Relaxed structures from a DFT study of these cases:
- HfCl4 adsorbed on a full inhibitor layer of (dimethylamino)dimethyl(octyl)silane (bound by SiMe2(nOct)(NMe2) → SiC11H26N* + CH3*; 1.3 per nm²) on bare W(110)
- the reaction HfCl4 → HfCl3* + Cl* at a full inhibitor layer of (dimethylamino)dimethyl(octyl)silane (bound by SiMe2(nOct)(NMe2) → SiC11H26N* + CH3*; 1.3 per nm²) on bare W(110)
- HfCl4 adsorbed on a full inhibitor layer of (dimethylamino)dimethyl(octyl)silane (bound by SiMe2(nOct)(NMe2) → SiC11H26N* + CH3*; 1.3 per nm²), less one molecule per cell, on bare W(110)
- the reaction HfCl4 → HfCl3* + Cl* at a full inhibitor layer of (dimethylamino)dimethyl(octyl)silane (bound by SiMe2(nOct)(NMe2) → SiC11H26N* + CH3*; 1.3 per nm²), less one molecule per cell, on bare W(110)

They can include metastable forms and reference structures, such as a clean host or a free molecule. Learned potentials proposed many of the starting structures, and made any amorphous part.

A slab (C24Cl4H58HfN2Si2W84), relaxed in r2SCAN+rVV10 with the first 42 atoms held:
175
Lattice="12.9382 0 0 -5.9863 11.47 0 0 0 30" pbc="T T F"
W 3.862 0.273 6
W 11.586 0.819 6
W 6.373 1.365 6
W 1.159 1.912 6
W 8.883 2.458 6
W 3.669 3.004 6
W -1.545 3.55 6
W 6.179 4.096 6
W 0.965 4.643 6
W 8.69 5.189 6
W 3.476 5.735 6
W -1.738 6.281 6
W 5.986 6.827 6
W 0.772 7.374 6
W 8.497 7.92 6
W 3.283 8.466 6
W -1.931 9.012 6
W 5.793 9.558 6
W 0.579 10.104 6
W -4.635 10.651 6
W 3.09 11.197 6
W 0 0 8.235
W 7.724 0.546 8.235
W 2.51 1.092 8.235
W 10.235 1.639 8.235
W 5.021 2.185 8.235
W -0.193 2.731 8.235
W 7.531 3.277 8.235
W 2.317 3.823 8.235
W 10.042 4.37 8.235
W 4.828 4.916 8.235
W -0.386 5.462 8.235
W 7.338 6.008 8.235
W 2.124 6.554 8.235
W -3.09 7.101 8.235
W 4.635 7.647 8.235
W -0.579 8.193 8.235
W 7.145 8.739 8.235
W 1.931 9.285 8.235
W -3.283 9.832 8.235
W 4.441 10.378 8.235
W -0.772 10.924 8.235
W 3.868 0.28 10.479
W 11.576 0.822 10.473
W 6.379 1.339 10.453
W 1.153 1.929 10.462
W 8.89 2.464 10.468
W 3.667 3.017 10.475
W -1.539 3.569 10.496
W 6.174 4.087 10.482
W 0.971 4.649 10.474
W 8.695 5.185 10.479
W 3.486 5.732 10.47
W -1.749 6.278 10.481
W 5.988 6.814 10.489
W 0.776 7.376 10.479
W 8.498 7.915 10.462
W 3.287 8.471 10.474
W -1.937 9.03 10.454
W 5.797 9.559 10.468
W 0.58 10.1 10.472
W -4.636 10.66 10.472
W 3.079 11.182 10.475
W 0.017 0.031 12.613
W 7.698 0.546 12.595
W 10.26 1.588 12.614
W -0.199 2.684 12.644
W 7.549 3.247 12.586
W 2.307 3.799 12.617
W 7.376 6.001 12.631
W 2.178 6.639 12.608
W -3.074 7.112 12.629
W 4.63 7.646 12.628
W -0.593 8.203 12.628
W -3.313 9.819 12.623
W 4.476 10.379 12.644
W 2.512 1.12 12.663
W 5.034 2.232 12.665
W 7.138 8.783 12.651
W -0.793 10.973 12.679
W 10.053 4.355 12.758
W 4.876 4.93 12.789
W -0.447 5.488 12.772
W 1.877 9.259 12.798
C 5.384 8.947 14.334
C -2.562 11.106 14.312
H 9.022 3.899 14.512
Cl 1.512 5.338 14.532
H 2.938 0.571 14.71
H 7.37 5.219 14.705
H 6.442 8.99 14.724
H 4.952 9.929 14.693
H -1.526 11.143 14.743
H -2.621 7.493 14.853
H -3.055 10.285 14.88
H 0.428 2.958 15.04
Si -1.4 4.625 15.018
H 4.868 8.2 14.967
Si 5.278 3.127 15.052
N 5.277 5.008 15.055
H 6.503 6.724 15.218
H 7.694 2.567 15.302
C 9.818 3.894 15.318
C 6.565 5.643 15.349
Hf 0.295 7.682 15.334
Cl 2.124 9.473 15.256
H 9.883 2.854 15.624
H 0.683 0.757 15.812
H 11.352 1.632 15.846
C -0.247 3.328 15.841
H 9.352 6.281 15.766
H 4.108 6.637 15.767
C -2.706 6.924 15.799
H 2.893 2.89 15.885
H 6.408 0.499 16.022
C 6.851 2.628 16
H 3.381 5.058 16.007
C 4.317 5.594 16.012
H 9.31 4.456 16.106
N -1.456 6.177 16.072
C 3.892 2.639 16.248
H 3.927 1.554 16.38
H 6.891 5.444 16.378
H 8.764 0.543 16.522
C -0.84 2.09 16.506
H 0.446 3.829 16.528
H 7.823 9.746 16.512
H -2.851 7.683 16.564
Cl -0.914 9.311 16.592
C 6.751 1.279 16.715
H 7.116 3.392 16.743
C 0.217 1.022 16.774
H 5.685 10.948 16.819
H 4.723 5.548 17.028
H 4.035 3.084 17.238
C 8.078 0.837 17.329
Cl 1.558 6.905 17.277
H 7.932 7.31 17.291
H 1.019 1.422 17.406
H 11.578 2.353 17.436
C 6.564 11.249 17.405
H 5.994 1.338 17.505
C -1.472 5.856 17.524
C 7.509 10.062 17.518
H 8.55 1.691 17.836
H -0.613 5.245 17.788
H -2.394 5.323 17.787
H 5.91 8.637 17.762
H 3.753 10.149 17.869
H 1.303 10.378 17.878
H -4.512 10.36 18.041
H -1.423 6.781 18.102
C 6.862 8.891 18.25
C 7.737 7.649 18.313
C 1.927 11.16 18.32
H 12.166 0.029 18.401
H 6.12 6.266 18.738
H 8.715 7.91 18.735
C 3.253 10.553 18.756
H 7.724 5.614 19.097
C 7.113 6.52 19.121
H 3.911 11.344 19.136
H 7.361 0.064 19.191
H 6.599 9.207 19.267
H 2.543 8.619 19.351
C 3.124 9.436 19.79
H 4.122 9.03 19.994
H 6.989 6.808 20.167
H 1.439 10.127 20.953
C 2.486 9.852 21.115
H 9.135 0.452 21.233
H 2.465 8.981 21.778
C 3.212 10.997 21.81
H 4.272 10.764 21.942
H 2.79 11.197 22.797

A slab (C12Cl4H29HfNSiW84), relaxed in r2SCAN+rVV10 with the first 42 atoms held:
132
Lattice="12.9382 0 0 -5.9863 11.47 0 0 0 25" pbc="T T F"
W 3.862 0.273 6
W 11.586 0.819 6
W 6.373 1.365 6
W 1.159 1.912 6
W 8.883 2.458 6
W 3.669 3.004 6
W -1.545 3.55 6
W 6.179 4.096 6
W 0.965 4.643 6
W 8.69 5.189 6
W 3.476 5.735 6
W -1.738 6.281 6
W 5.986 6.827 6
W 0.772 7.374 6
W 8.497 7.92 6
W 3.283 8.466 6
W -1.931 9.012 6
W 5.793 9.558 6
W 0.579 10.104 6
W -4.635 10.651 6
W 3.09 11.197 6
W 0 0 8.235
W 7.724 0.546 8.235
W 2.51 1.092 8.235
W 10.235 1.639 8.235
W 5.021 2.185 8.235
W -0.193 2.731 8.235
W 7.531 3.277 8.235
W 2.317 3.823 8.235
W 10.042 4.37 8.235
W 4.828 4.916 8.235
W -0.386 5.462 8.235
W 7.338 6.008 8.235
W 2.124 6.554 8.235
W -3.09 7.101 8.235
W 4.635 7.647 8.235
W -0.579 8.193 8.235
W 7.145 8.739 8.235
W 1.931 9.285 8.235
W -3.283 9.832 8.235
W 4.441 10.378 8.235
W -0.772 10.924 8.235
W 3.854 0.292 10.474
W 11.59 0.831 10.476
W 6.357 1.357 10.488
W 1.153 1.926 10.46
W 8.893 2.458 10.469
W 3.668 3.003 10.481
W -1.534 3.569 10.491
W 6.18 4.079 10.49
W 0.962 4.642 10.48
W 8.685 5.188 10.456
W 3.479 5.737 10.465
W -1.74 6.287 10.473
W 5.986 6.822 10.472
W 0.769 7.38 10.499
W 8.493 7.91 10.462
W 3.276 8.461 10.47
W -1.921 9.028 10.475
W 5.786 9.551 10.465
W 0.595 10.114 10.478
W -4.64 10.652 10.461
W 3.089 11.181 10.468
W 7.764 0.53 12.633
W 2.522 1.103 12.613
W 10.254 1.652 12.627
W 7.569 3.318 12.606
W 2.355 3.814 12.615
W 4.847 4.921 12.626
W 7.367 6.005 12.643
W 2.159 6.558 12.602
W -3.079 7.109 12.61
W 4.648 7.628 12.629
W -0.6 8.238 12.631
W 7.127 8.718 12.632
W -3.353 9.802 12.612
W 4.46 10.346 12.591
W 6.927 11.441 12.604
W -0.143 2.727 12.706
W 10.054 4.377 12.659
W -0.816 10.948 12.708
W 5.066 2.215 12.794
W -0.372 5.505 12.777
W 1.941 9.295 12.783
C -2.77 11.1 14.264
H 0.489 2.161 14.636
H -1.641 11.075 14.556
H 2.904 0.615 14.702
Si -1.321 4.061 14.81
H -3.174 10.325 14.943
H -5.8 11.433 14.904
Cl 8.473 1.187 15.047
N -0.274 5.58 15.033
H 7.22 9.02 15.189
Hf 0.513 11.179 15.161
Cl 5.261 1.991 15.338
H 1.602 4.614 15.254
H -1.99 6.794 15.327
Cl 2.129 9.278 15.324
C -0.235 2.593 15.391
H 1.639 6.378 15.422
H 7.325 6.515 15.374
H -0.438 7.658 15.392
H 11.016 1.24 15.453
C 1.057 5.473 15.647
H 5.161 7.737 15.633
H 5.079 10.28 15.638
H 5.234 5.174 15.71
C -0.955 6.727 15.663
C 12.741 0.108 15.945
H 9.547 4.976 15.923
C 11.951 1.405 15.995
H 0.482 3.008 16.109
C 10.276 4.195 16.137
H 9.739 3.252 16.224
C 6.757 9.059 16.198
C 6.795 6.531 16.344
C 5.95 10.342 16.308
H 6.622 4.367 16.432
C 5.946 7.791 16.406
C 5.99 5.254 16.501
H 0.714 0.179 16.553
H 0.977 5.386 16.739
H -0.935 6.639 16.756
H 7.603 9.086 16.897
H 11.67 1.629 17.031
Cl -0.753 10.235 16.955
H -2.181 4.411 17.099
H 7.581 6.581 17.107
H 5.547 10.444 17.324
H 5.42 7.837 17.368
H 5.469 5.228 17.462

A slab (C12Cl4H29HfNSiW84), relaxed in r2SCAN+rVV10 with the first 42 atoms held:
132
Lattice="12.9382 0 0 -5.9863 11.47 0 0 0 25" pbc="T T F"
W 3.862 0.273 6
W 11.586 0.819 6
W 6.373 1.365 6
W 1.159 1.912 6
W 8.883 2.458 6
W 3.669 3.004 6
W -1.545 3.55 6
W 6.179 4.096 6
W 0.965 4.643 6
W 8.69 5.189 6
W 3.476 5.735 6
W -1.738 6.281 6
W 5.986 6.827 6
W 0.772 7.374 6
W 8.497 7.92 6
W 3.283 8.466 6
W -1.931 9.012 6
W 5.793 9.558 6
W 0.579 10.104 6
W -4.635 10.651 6
W 3.09 11.197 6
W 0 0 8.235
W 7.724 0.546 8.235
W 2.51 1.092 8.235
W 10.235 1.639 8.235
W 5.021 2.185 8.235
W -0.193 2.731 8.235
W 7.531 3.277 8.235
W 2.317 3.823 8.235
W 10.042 4.37 8.235
W 4.828 4.916 8.235
W -0.386 5.462 8.235
W 7.338 6.008 8.235
W 2.124 6.554 8.235
W -3.09 7.101 8.235
W 4.635 7.647 8.235
W -0.579 8.193 8.235
W 7.145 8.739 8.235
W 1.931 9.285 8.235
W -3.283 9.832 8.235
W 4.441 10.378 8.235
W -0.772 10.924 8.235
W 3.86 0.276 10.484
W 11.587 0.828 10.473
W 6.387 1.362 10.477
W 1.157 1.918 10.462
W 8.884 2.45 10.489
W 3.65 3.009 10.457
W -1.538 3.566 10.491
W 6.179 4.093 10.476
W 0.953 4.639 10.474
W 8.677 5.178 10.465
W 3.479 5.736 10.472
W -1.746 6.28 10.47
W 5.987 6.826 10.47
W 0.764 7.365 10.483
W 8.498 7.916 10.463
W 3.28 8.465 10.462
W -1.92 9.024 10.473
W 5.789 9.558 10.468
W 0.587 10.118 10.481
W -4.636 10.648 10.471
W 3.095 11.197 10.473
W 2.51 1.036 12.648
W 10.265 1.645 12.621
W 4.996 2.209 12.638
W 2.351 3.786 12.606
W 4.87 4.996 12.641
W 7.365 6.016 12.618
W 2.145 6.573 12.603
W -3.077 7.11 12.609
W 4.636 7.648 12.634
W -0.587 8.231 12.614
W 7.135 8.726 12.641
W 1.917 9.267 12.63
W -3.313 9.803 12.634
W 4.443 10.357 12.598
W 6.941 11.432 12.615
W 7.751 0.518 12.724
W -0.135 2.724 12.696
W 7.539 3.269 12.731
W 10.077 4.364 12.673
W -0.787 10.99 12.739
W -0.367 5.502 12.766
C -2.677 11.002 14.374
H 0.405 2.162 14.633
Cl 4.106 3.683 14.609
H -1.594 10.981 14.736
H 2.913 0.488 14.798
Si -1.38 4.133 14.841
H 6.982 11.405 14.939
N -0.265 5.629 15.006
H -3.162 10.196 14.962
Hf 6.219 1.544 15.054
Cl 8.143 0.116 15.313
H 10.861 1.332 15.308
Cl 7.449 3.603 15.282
H 1.554 4.591 15.299
H -1.944 6.902 15.26
H -0.36 7.718 15.308
C -0.328 2.616 15.365
H 1.67 6.356 15.434
H 6.824 8.867 15.418
H 4.839 10.36 15.522
C -0.912 6.81 15.603
C 1.042 5.479 15.66
C 12.513 0.132 15.941
C 11.774 1.459 15.914
H 6.374 6.29 15.863
H 4.578 7.929 15.98
H 0.379 2.976 16.123
H 9.745 5.153 16.274
C 5.628 10.433 16.288
C 10.439 4.317 16.355
C 6.336 9.093 16.384
H 9.855 3.411 16.509
H 0.436 0.188 16.619
H -0.903 6.745 16.698
C 5.374 7.971 16.74
H 0.926 5.416 16.751
H 4.139 5.53 16.806
H 11.427 1.697 16.925
C 6.019 6.598 16.855
Cl 4.871 1.139 16.977
H 7.144 9.146 17.125
H -1.855 4.468 17.229
H 5.107 10.642 17.232
H 5.478 4.56 17.419
C 5.05 5.564 17.409
H 6.906 6.658 17.496
H 4.875 8.22 17.685
H 4.759 5.814 18.432

A slab (C12Cl4H29HfNSiW84), relaxed in r2SCAN+rVV10 with the first 42 atoms held:
132
Lattice="12.9382 0 0 -5.9863 11.47 0 0 0 25" pbc="T T F"
W 3.862 0.273 6
W 11.586 0.819 6
W 6.373 1.365 6
W 1.159 1.912 6
W 8.883 2.458 6
W 3.669 3.004 6
W -1.545 3.55 6
W 6.179 4.096 6
W 0.965 4.643 6
W 8.69 5.189 6
W 3.476 5.735 6
W -1.738 6.281 6
W 5.986 6.827 6
W 0.772 7.374 6
W 8.497 7.92 6
W 3.283 8.466 6
W -1.931 9.012 6
W 5.793 9.558 6
W 0.579 10.104 6
W -4.635 10.651 6
W 3.09 11.197 6
W 0 0 8.235
W 7.724 0.546 8.235
W 2.51 1.092 8.235
W 10.235 1.639 8.235
W 5.021 2.185 8.235
W -0.193 2.731 8.235
W 7.531 3.277 8.235
W 2.317 3.823 8.235
W 10.042 4.37 8.235
W 4.828 4.916 8.235
W -0.386 5.462 8.235
W 7.338 6.008 8.235
W 2.124 6.554 8.235
W -3.09 7.101 8.235
W 4.635 7.647 8.235
W -0.579 8.193 8.235
W 7.145 8.739 8.235
W 1.931 9.285 8.235
W -3.283 9.832 8.235
W 4.441 10.378 8.235
W -0.772 10.924 8.235
W 3.854 0.292 10.474
W 11.59 0.832 10.476
W 6.357 1.357 10.488
W 1.152 1.926 10.46
W 8.893 2.458 10.47
W 3.668 3.003 10.48
W -1.534 3.57 10.491
W 6.18 4.079 10.491
W 0.962 4.642 10.481
W 8.685 5.188 10.456
W 3.48 5.737 10.466
W -1.739 6.287 10.473
W 5.986 6.822 10.472
W 0.77 7.381 10.5
W 8.492 7.91 10.461
W 3.277 8.46 10.47
W -1.922 9.028 10.475
W 5.786 9.551 10.465
W 0.595 10.114 10.478
W -4.64 10.652 10.46
W 3.089 11.181 10.468
W 7.764 0.532 12.632
W 2.522 1.104 12.612
W 10.255 1.653 12.626
W 7.569 3.318 12.608
W 2.356 3.813 12.615
W 4.847 4.922 12.627
W 7.365 6.006 12.644
W 2.162 6.557 12.604
W -3.08 7.109 12.609
W 4.647 7.629 12.629
W -0.599 8.239 12.631
W 7.127 8.718 12.63
W -3.354 9.8 12.612
W 4.459 10.346 12.591
W 6.926 11.441 12.603
W -0.141 2.726 12.708
W 10.053 4.377 12.66
W -0.816 10.947 12.707
W 5.065 2.213 12.794
W -0.37 5.505 12.778
W 1.941 9.296 12.785
C -2.778 11.099 14.266
H 0.488 2.155 14.635
H -1.651 11.069 14.56
H 2.899 0.616 14.702
Si -1.316 4.059 14.809
H -3.19 10.328 14.944
H -5.816 11.425 14.892
Cl 8.463 1.2 15.041
N -0.269 5.576 15.036
H 7.204 9.018 15.164
Hf 0.508 11.183 15.16
Cl 5.257 1.991 15.338
H 1.605 4.606 15.253
H 7.33 6.52 15.334
H -1.984 6.79 15.337
Cl 2.132 9.287 15.324
C -0.236 2.586 15.39
H 1.647 6.37 15.417
H -0.433 7.655 15.391
H 11.01 1.236 15.454
C 1.063 5.467 15.646
H 5.071 10.27 15.648
H 5.256 5.16 15.729
C -0.947 6.724 15.667
H 5.163 7.719 15.654
C 12.736 0.1 15.937
H 9.539 4.967 15.906
C 11.947 1.398 15.994
H 0.482 3 16.108
C 10.274 4.195 16.13
H 9.746 3.248 16.225
C 6.761 9.053 16.182
C 6.826 6.526 16.318
C 5.95 10.333 16.307
H 6.679 4.36 16.388
C 5.967 7.778 16.407
H 0.715 0.172 16.535
C 6.041 5.24 16.491
H 0.987 5.381 16.738
H -0.921 6.638 16.76
H 7.622 9.086 16.862
H 11.671 1.621 17.031
Cl -0.755 10.231 16.952
H -2.186 4.425 17.089
H 7.633 6.583 17.059
H 5.562 10.43 17.328
H 5.466 7.817 17.382
H 5.558 5.197 17.471

A slab (C12H29NSiW84), relaxed in r2SCAN+rVV10 with the first 42 atoms held:
127
Lattice="12.9382 0 0 -5.9863 11.47 0 0 0 25" pbc="T T F"
W 3.862 0.273 6
W 11.586 0.819 6
W 6.373 1.365 6
W 1.159 1.912 6
W 8.883 2.458 6
W 3.669 3.004 6
W -1.545 3.55 6
W 6.179 4.096 6
W 0.965 4.643 6
W 8.69 5.189 6
W 3.476 5.735 6
W -1.738 6.281 6
W 5.986 6.827 6
W 0.772 7.374 6
W 8.497 7.92 6
W 3.283 8.466 6
W -1.931 9.012 6
W 5.793 9.558 6
W 0.579 10.104 6
W -4.635 10.651 6
W 3.09 11.197 6
W 0 0 8.235
W 7.724 0.546 8.235
W 2.51 1.092 8.235
W 10.235 1.639 8.235
W 5.021 2.185 8.235
W -0.193 2.731 8.235
W 7.531 3.277 8.235
W 2.317 3.823 8.235
W 10.042 4.37 8.235
W 4.828 4.916 8.235
W -0.386 5.462 8.235
W 7.338 6.008 8.235
W 2.124 6.554 8.235
W -3.09 7.101 8.235
W 4.635 7.647 8.235
W -0.579 8.193 8.235
W 7.145 8.739 8.235
W 1.931 9.285 8.235
W -3.283 9.832 8.235
W 4.441 10.378 8.235
W -0.772 10.924 8.235
W 3.86 0.278 10.481
W 11.589 0.821 10.475
W 6.373 1.362 10.477
W 1.157 1.917 10.467
W 8.891 2.457 10.476
W 3.665 3.007 10.472
W -1.534 3.563 10.491
W 6.183 4.098 10.468
W 0.96 4.639 10.481
W 8.68 5.188 10.457
W 3.477 5.742 10.469
W -1.744 6.277 10.473
W 5.985 6.827 10.471
W 0.761 7.362 10.485
W 8.5 7.919 10.468
W 3.281 8.467 10.471
W -1.925 9.024 10.475
W 5.792 9.554 10.468
W 0.587 10.107 10.468
W -4.631 10.654 10.473
W 3.092 11.195 10.474
W 7.699 0.55 12.644
W 2.549 1.101 12.65
W 10.217 1.636 12.636
W 5.054 2.229 12.634
W 7.541 3.278 12.64
W 2.354 3.822 12.616
W 4.842 4.926 12.634
W 7.361 6.002 12.625
W 2.149 6.569 12.619
W -3.077 7.113 12.618
W 4.636 7.651 12.635
W -0.583 8.212 12.616
W 7.143 8.731 12.633
W 1.912 9.297 12.64
W -3.294 9.817 12.645
W 4.422 10.37 12.626
W 6.941 11.437 12.611
W -0.155 2.711 12.692
W 10.035 4.361 12.657
W -0.779 10.954 12.685
W -0.379 5.486 12.788
C -2.549 11.095 14.369
H 2.971 0.582 14.74
H 0.322 2.096 14.683
Si -1.44 4.044 14.813
H -1.507 11.133 14.785
H -3.058 10.286 14.935
H 6.94 11.355 14.97
N -0.327 5.519 15.056
H 10.785 1.21 15.294
H 1.501 4.472 15.282
H -1.989 6.805 15.332
H 6.961 8.937 15.297
C -0.425 2.531 15.407
H 1.605 6.224 15.512
H 6.918 6.404 15.47
H -0.402 7.587 15.466
H 4.805 10.236 15.533
H 4.726 5.205 15.616
H 4.812 7.743 15.552
C 0.983 5.337 15.697
C -0.971 6.677 15.7
C 11.674 1.359 15.929
C 12.45 0.051 15.965
H 9.497 5.05 15.972
H 9.545 3.302 16.142
C 10.16 4.203 16.146
H 0.253 2.896 16.187
C 6.405 8.997 16.252
C 5.617 10.298 16.276
H 6 4.3 16.433
C 6.315 6.453 16.391
C 5.532 7.759 16.388
C 5.421 5.225 16.465
H 0.36 0.129 16.657
H 0.872 5.212 16.783
H -0.994 6.545 16.789
H 11.292 1.593 16.928
H 7.173 9.007 17.035
H 10.631 4.307 17.132
H 7.031 6.453 17.221
H 5.126 10.419 17.249
H 4.926 7.828 17.3
H 4.821 5.225 17.381

A slab (C12Cl4H29HfNSiW84), relaxed in r2SCAN+rVV10 with the first 42 atoms held:
132
Lattice="12.9382 0 0 -5.9863 11.47 0 0 0 25" pbc="T T F"
W 3.862 0.273 6
W 11.586 0.819 6
W 6.373 1.365 6
W 1.159 1.912 6
W 8.883 2.458 6
W 3.669 3.004 6
W -1.545 3.55 6
W 6.179 4.096 6
W 0.965 4.643 6
W 8.69 5.189 6
W 3.476 5.735 6
W -1.738 6.281 6
W 5.986 6.827 6
W 0.772 7.374 6
W 8.497 7.92 6
W 3.283 8.466 6
W -1.931 9.012 6
W 5.793 9.558 6
W 0.579 10.104 6
W -4.635 10.651 6
W 3.09 11.197 6
W 0 0 8.235
W 7.724 0.546 8.235
W 2.51 1.092 8.235
W 10.235 1.639 8.235
W 5.021 2.185 8.235
W -0.193 2.731 8.235
W 7.531 3.277 8.235
W 2.317 3.823 8.235
W 10.042 4.37 8.235
W 4.828 4.916 8.235
W -0.386 5.462 8.235
W 7.338 6.008 8.235
W 2.124 6.554 8.235
W -3.09 7.101 8.235
W 4.635 7.647 8.235
W -0.579 8.193 8.235
W 7.145 8.739 8.235
W 1.931 9.285 8.235
W -3.283 9.832 8.235
W 4.441 10.378 8.235
W -0.772 10.924 8.235
W 6.199 4.092 10.448
W 3.859 0.274 10.48
W 11.587 0.826 10.468
W 6.392 1.361 10.473
W 1.16 1.925 10.47
W 8.883 2.451 10.493
W 3.651 3.013 10.454
W -1.534 3.565 10.485
W 0.963 4.649 10.489
W 8.671 5.188 10.454
W 3.477 5.736 10.481
W -1.744 6.273 10.479
W 5.982 6.828 10.47
W 0.757 7.364 10.48
W 8.5 7.921 10.462
W 3.277 8.463 10.473
W -1.924 9.021 10.469
W 5.791 9.557 10.468
W 0.592 10.114 10.477
W -4.634 10.658 10.474
W 3.094 11.202 10.478
W 10.249 1.645 12.627
W 5.021 2.211 12.596
W 4.876 4.943 12.615
W 7.346 6.031 12.608
W 2.139 6.57 12.646
W -3.087 7.118 12.613
W 4.677 7.698 12.638
W -0.581 8.218 12.607
W 7.154 8.751 12.63
W 1.935 9.253 12.627
W -3.31 9.818 12.636
W 4.444 10.364 12.612
W 6.95 11.46 12.608
W 7.74 0.518 12.732
W 2.55 1.096 12.681
W -0.17 2.76 12.655
W 7.518 3.274 12.739
W 2.333 3.761 12.65
W 10.057 4.366 12.673
W -0.799 10.976 12.698
W -0.398 5.495 12.801
C -2.638 11.003 14.39
Cl 3.29 5.143 14.52
H -1.553 10.984 14.742
H 2.953 0.492 14.807
H -0.015 2.429 14.822
H 10.5 1.361 14.943
Si -1.814 4.3 14.999
H -3.124 10.2 14.981
H 12.722 0.127 15.084
Hf 6.091 1.719 15.053
N -0.559 5.692 15.054
H -2.17 7.088 15.1
H 4.612 10.316 15.132
H -0.532 7.81 15.17
Cl 7.84 0.067 15.32
Cl 7.468 3.66 15.295
H 4.731 7.831 15.284
C -0.837 2.738 15.523
C -1.159 6.962 15.5
H 6.821 9.144 15.464
H 1.103 4.539 15.658
H 6.86 6.608 15.651
C 11.226 1.514 15.775
C 12.028 0.234 15.947
C 0.582 5.445 15.948
H 1.275 6.289 15.898
C 5.213 10.438 16.058
H 5.479 5.764 16.315
C 5.261 7.9 16.255
C 6.059 9.194 16.263
H -0.264 2.953 16.434
H 9.447 5.486 16.492
C 6.107 6.649 16.452
H 10.586 1.676 16.649
C 10.159 4.667 16.594
H -1.22 7 16.594
H 12.687 0.334 16.819
Cl 4.47 1.928 16.771
H 9.603 3.786 16.914
H 4.474 10.535 16.862
H 0.235 5.345 16.984
H 4.468 7.941 17.014
H 6.614 9.292 17.202
H -2.065 4.916 17.387
C 6.797 6.568 17.808
H 7.298 5.606 17.931
H 7.55 7.348 17.932
H 6.074 6.671 18.622

A slab (C12Cl4H29HfNSiW84), relaxed in r2SCAN+rVV10 with the first 42 atoms held:
132
Lattice="12.9382 0 0 -5.9863 11.47 0 0 0 25" pbc="T T F"
W 3.862 0.273 6
W 11.586 0.819 6
W 6.373 1.365 6
W 1.159 1.912 6
W 8.883 2.458 6
W 3.669 3.004 6
W -1.545 3.55 6
W 6.179 4.096 6
W 0.965 4.643 6
W 8.69 5.189 6
W 3.476 5.735 6
W -1.738 6.281 6
W 5.986 6.827 6
W 0.772 7.374 6
W 8.497 7.92 6
W 3.283 8.466 6
W -1.931 9.012 6
W 5.793 9.558 6
W 0.579 10.104 6
W -4.635 10.651 6
W 3.09 11.197 6
W 0 0 8.235
W 7.724 0.546 8.235
W 2.51 1.092 8.235
W 10.235 1.639 8.235
W 5.021 2.185 8.235
W -0.193 2.731 8.235
W 7.531 3.277 8.235
W 2.317 3.823 8.235
W 10.042 4.37 8.235
W 4.828 4.916 8.235
W -0.386 5.462 8.235
W 7.338 6.008 8.235
W 2.124 6.554 8.235
W -3.09 7.101 8.235
W 4.635 7.647 8.235
W -0.579 8.193 8.235
W 7.145 8.739 8.235
W 1.931 9.285 8.235
W -3.283 9.832 8.235
W 4.441 10.378 8.235
W -0.772 10.924 8.235
W 3.651 3.009 10.442
W 3.858 0.271 10.482
W 11.589 0.829 10.475
W 6.39 1.361 10.473
W 1.155 1.912 10.464
W 8.882 2.447 10.49
W -1.539 3.567 10.489
W 6.186 4.088 10.459
W 0.954 4.644 10.479
W 8.675 5.183 10.463
W 3.479 5.739 10.479
W -1.743 6.277 10.473
W 5.983 6.824 10.479
W 0.757 7.364 10.478
W 8.5 7.918 10.461
W 3.279 8.46 10.474
W -1.92 9.023 10.471
W 5.788 9.556 10.466
W 0.592 10.12 10.482
W -4.634 10.652 10.473
W 3.094 11.199 10.473
W 10.248 1.646 12.624
W 4.991 2.237 12.605
W 2.335 3.766 12.593
W 4.82 4.905 12.64
W 7.381 6.03 12.603
W -3.064 7.113 12.615
W -0.572 8.226 12.609
W 7.145 8.723 12.642
W 1.921 9.283 12.617
W -3.304 9.807 12.634
W 4.434 10.359 12.607
W 6.937 11.423 12.617
W 7.731 0.535 12.74
W 2.536 1.073 12.659
W -0.154 2.725 12.701
W 7.519 3.294 12.722
W 10.062 4.362 12.662
W 2.133 6.535 12.65
W 4.683 7.705 12.658
W -0.797 10.981 12.718
W -0.352 5.496 12.792
C -2.656 11.008 14.381
H 0.381 2.116 14.605
Cl 3.919 6.335 14.567
H -1.577 11.002 14.747
H 2.923 0.495 14.792
Si -1.426 4.08 14.828
N -0.347 5.588 15.04
H -3.143 10.203 14.969
H 6.961 11.341 14.97
Hf 6.094 1.759 15.058
H -2.066 6.82 15.246
Cl 7.963 0.235 15.328
H 10.873 1.251 15.334
C -0.345 2.583 15.339
Cl 7.413 3.755 15.27
H 1.521 4.64 15.363
H -0.505 7.668 15.373
C -1.046 6.745 15.63
H 6.903 8.858 15.571
C 0.905 5.429 15.794
H 1.467 6.366 15.754
H 4.909 10.282 15.837
C 11.786 1.426 15.927
C 12.573 0.132 15.99
H 6.61 6.44 15.971
H 0.375 2.955 16.077
C 10.398 4.212 16.35
H 9.721 5.061 16.299
H 9.801 3.311 16.473
C 5.774 10.43 16.501
H 0.546 0.271 16.587
H 4.769 7.976 16.637
C 6.562 9.134 16.584
H -1.084 6.658 16.722
Cl 4.494 1.817 16.805
H 0.694 5.197 16.847
H 11.442 1.688 16.933
C 6.396 6.627 17.031
H -1.892 4.324 17.227
C 5.733 7.993 17.157
H 7.469 9.292 17.179
H 5.689 5.85 17.339
H 8.466 7.148 17.461
H 5.362 10.678 17.488
H 8.056 5.471 17.821
C 7.678 6.494 17.844
H 5.51 8.201 18.211
H 7.505 6.762 18.89
